Relaxed structures: Tl2ReCl6

In Tl2ReCl6, one Cl atom in 24 was replaced by O, Br or Te. All runs used one cell of 36 atoms, in which the atoms and the lattice relaxed.

Tl2ReCl6 (Fm-3m), spin-polarized, not the ground state, relaxed in r2SCAN:
{"group": "Fm-3m", "cell": {"a": 9.898}, "sites": [["Cl", "24e", 0, 0, 0.2386], ["Re", "4a", 0, 0, 0], ["Tl", "8c", 0.25, 0.25, 0.25]]}

Tl2ReCl6 (Fm-3m), spin-polarized, not the ground state, relaxed in PBEsol:
{"group": "Fm-3m", "cell": {"a": 9.738}, "sites": [["Cl", "24e", 0, 0, 0.2404], ["Re", "4a", 0, 0, 0], ["Tl", "8c", 0.25, 0.25, 0.25]]}

O substituting for Cl in Tl2ReCl6 (Fm-3m), 1 in 24, spin-polarized, not the ground state, relaxed in r2SCAN:
{"group": "P4mm", "cell": {"a": 9.945, "c": 9.721}, "sites": [["Cl", "1a", 0, 0, 0.2395], ["Cl", "1a", 0, 0, 0.7545], ["Cl", "1b", 0.5, 0.5, 0.7732], ["Cl", "2c", 0, 0.5, 0.2548], ["Cl", "2c", 0, 0.5, 0.7398], ["Cl", "4e", 0, 0.2375, 0.9975], ["Cl", "4e", 0, 0.2626, 0.4973], ["Cl", "4f", 0.238, 0.5, 0.4956], ["Cl", "4f", 0.2635, 0.5, 0.008], ["O", "1b", 0.5, 0.5, 0.2084], ["Re", "1a", 0, 0, 0.9945], ["Re", "1b", 0.5, 0.5, 0.0368], ["Re", "2c", 0, 0.5, 0.4969], ["Tl", "4d", 0.241, 0.241, 0.2497], ["Tl", "4d", 0.2595, 0.2595, 0.7543]]}

O substituting for Cl in Tl2ReCl6 (Fm-3m), 1 in 24, spin-polarized, not the ground state, relaxed in PBEsol:
{"group": "P4mm", "cell": {"a": 9.804, "c": 9.532}, "sites": [["Cl", "1a", 0, 0, 0.2415], ["Cl", "1a", 0, 0, 0.751], ["Cl", "1b", 0.5, 0.5, 0.7713], ["Cl", "2c", 0, 0.5, 0.2518], ["Cl", "2c", 0, 0.5, 0.7422], ["Cl", "4e", 0, 0.2389, 0.9972], ["Cl", "4e", 0, 0.2612, 0.4969], ["Cl", "4f", 0.2393, 0.5, 0.4956], ["Cl", "4f", 0.2625, 0.5, 0.0076], ["O", "1b", 0.5, 0.5, 0.2145], ["Re", "1a", 0, 0, 0.9934], ["Re", "1b", 0.5, 0.5, 0.0386], ["Re", "2c", 0, 0.5, 0.4966], ["Tl", "4d", 0.2386, 0.2386, 0.2504], ["Tl", "4d", 0.2607, 0.2607, 0.7545]]}

O substituting for Cl in Tl2ReCl6 (Fm-3m), 1 in 24, spin-polarized, not the ground state, relaxed in HSE06:
{"group": "P4mm", "cell": {"a": 10.136, "c": 9.912}, "sites": [["Cl", "1a", 0, 0, 0.236], ["Cl", "1a", 0, 0, 0.761], ["Cl", "1b", 0.5, 0.5, 0.7751], ["Cl", "2c", 0, 0.5, 0.2589], ["Cl", "2c", 0, 0.5, 0.7338], ["Cl", "4e", 0, 0.2325, 0.9991], ["Cl", "4e", 0, 0.2675, 0.4957], ["Cl", "4f", 0.2329, 0.5, 0.4954], ["Cl", "4f", 0.2683, 0.5, 0.0053], ["O", "1b", 0.5, 0.5, 0.2003], ["Re", "1a", 0, 0, 0.9957], ["Re", "1b", 0.5, 0.5, 0.0335], ["Re", "2c", 0, 0.5, 0.496], ["Tl", "4d", 0.2383, 0.2383, 0.2525], ["Tl", "4d", 0.2621, 0.2621, 0.7571]]}

Br substituting for Cl in Tl2ReCl6 (Fm-3m), 1 in 24, spin-polarized, not the ground state, relaxed in r2SCAN:
{"group": "P4mm", "cell": {"a": 9.908, "c": 9.948}, "sites": [["Br", "1b", 0.5, 0.5, 0.247], ["Cl", "1a", 0, 0, 0.2381], ["Cl", "1a", 0, 0, 0.763], ["Cl", "1b", 0.5, 0.5, 0.7573], ["Cl", "2c", 0, 0.5, 0.2634], ["Cl", "2c", 0, 0.5, 0.7385], ["Cl", "4e", 0, 0.2383, 0.0007], ["Cl", "4e", 0, 0.2616, 0.5006], ["Cl", "4f", 0.238, 0.5, 0.5022], ["Cl", "4f", 0.2617, 0.5, 0.995], ["Re", "1a", 0, 0, 0.0003], ["Re", "1b", 0.5, 0.5, 0.9946], ["Re", "2c", 0, 0.5, 0.5012], ["Tl", "4d", 0.2481, 0.2481, 0.2501], ["Tl", "4d", 0.2501, 0.2501, 0.7497]]}

Br substituting for Cl in Tl2ReCl6 (Fm-3m), 1 in 24, spin-polarized, not the ground state, relaxed in PBEsol:
{"group": "P4mm", "cell": {"a": 9.742, "c": 9.794}, "sites": [["Br", "1b", 0.5, 0.5, 0.2487], ["Cl", "1a", 0, 0, 0.2401], ["Cl", "1a", 0, 0, 0.7616], ["Cl", "1b", 0.5, 0.5, 0.7557], ["Cl", "2c", 0, 0.5, 0.2616], ["Cl", "2c", 0, 0.5, 0.7401], ["Cl", "4e", 0, 0.2403, 0.001], ["Cl", "4e", 0, 0.2596, 0.5004], ["Cl", "4f", 0.24, 0.5, 0.5022], ["Cl", "4f", 0.2597, 0.5, 0.995], ["Re", "1a", 0, 0, 0.0006], ["Re", "1b", 0.5, 0.5, 0.9945], ["Re", "2c", 0, 0.5, 0.5011], ["Tl", "4d", 0.2482, 0.2482, 0.2499], ["Tl", "4d", 0.2501, 0.2501, 0.7497]]}

Br substituting for Cl in Tl2ReCl6 (Fm-3m), 1 in 24, spin-polarized, not the ground state, relaxed in HSE06:
{"group": "P4mm", "cell": {"a": 10.088, "c": 10.125}, "sites": [["Br", "1b", 0.5, 0.5, 0.2423], ["Cl", "1a", 0, 0, 0.2339], ["Cl", "1a", 0, 0, 0.7682], ["Cl", "1b", 0.5, 0.5, 0.7618], ["Cl", "2c", 0, 0.5, 0.268], ["Cl", "2c", 0, 0.5, 0.7337], ["Cl", "4e", 0, 0.2336, 0.0012], ["Cl", "4e", 0, 0.2663, 0.5006], ["Cl", "4f", 0.2334, 0.5, 0.5017], ["Cl", "4f", 0.2665, 0.5, 0.9946], ["Re", "1a", 0, 0, 0.0009], ["Re", "1b", 0.5, 0.5, 0.9942], ["Re", "2c", 0, 0.5, 0.501], ["Tl", "4d", 0.2485, 0.2485, 0.2504], ["Tl", "4d", 0.2501, 0.2501, 0.7498]]}

Te substituting for Cl in Tl2ReCl6 (Fm-3m), 1 in 24, spin-polarized, not the ground state, relaxed in r2SCAN:
{"group": "P4mm", "cell": {"a": 9.906, "c": 10.019}, "sites": [["Cl", "1a", 0, 0, 0.236], ["Cl", "1a", 0, 0, 0.7644], ["Cl", "1b", 0.5, 0.5, 0.7581], ["Cl", "2c", 0, 0.5, 0.2645], ["Cl", "2c", 0, 0.5, 0.7367], ["Cl", "4e", 0, 0.2384, 0.0009], ["Cl", "4e", 0, 0.2617, 0.4989], ["Cl", "4f", 0.2374, 0.5, 0.5045], ["Cl", "4f", 0.2612, 0.5, 0.9905], ["Re", "1a", 0, 0, 0.9984], ["Re", "1b", 0.5, 0.5, 0.0065], ["Re", "2c", 0, 0.5, 0.5009], ["Te", "1b", 0.5, 0.5, 0.2604], ["Tl", "4d", 0.2432, 0.2432, 0.2472], ["Tl", "4d", 0.2564, 0.2564, 0.751]]}

Te substituting for Cl in Tl2ReCl6 (Fm-3m), 1 in 24, spin-polarized, not the ground state, relaxed in PBEsol:
{"group": "P4mm", "cell": {"a": 9.735, "c": 9.844}, "sites": [["Cl", "1a", 0, 0, 0.2371], ["Cl", "1a", 0, 0, 0.7616], ["Cl", "1b", 0.5, 0.5, 0.7594], ["Cl", "2c", 0, 0.5, 0.262], ["Cl", "2c", 0, 0.5, 0.7383], ["Cl", "4e", 0, 0.2405, 0.0005], ["Cl", "4e", 0, 0.2597, 0.4982], ["Cl", "4f", 0.2394, 0.5, 0.5046], ["Cl", "4f", 0.2592, 0.5, 0.9917], ["Re", "1a", 0, 0, 0.9978], ["Re", "1b", 0.5, 0.5, 0.0103], ["Re", "2c", 0, 0.5, 0.5003], ["Te", "1b", 0.5, 0.5, 0.266], ["Tl", "4d", 0.2442, 0.2442, 0.2449], ["Tl", "4d", 0.2572, 0.2572, 0.7517]]}
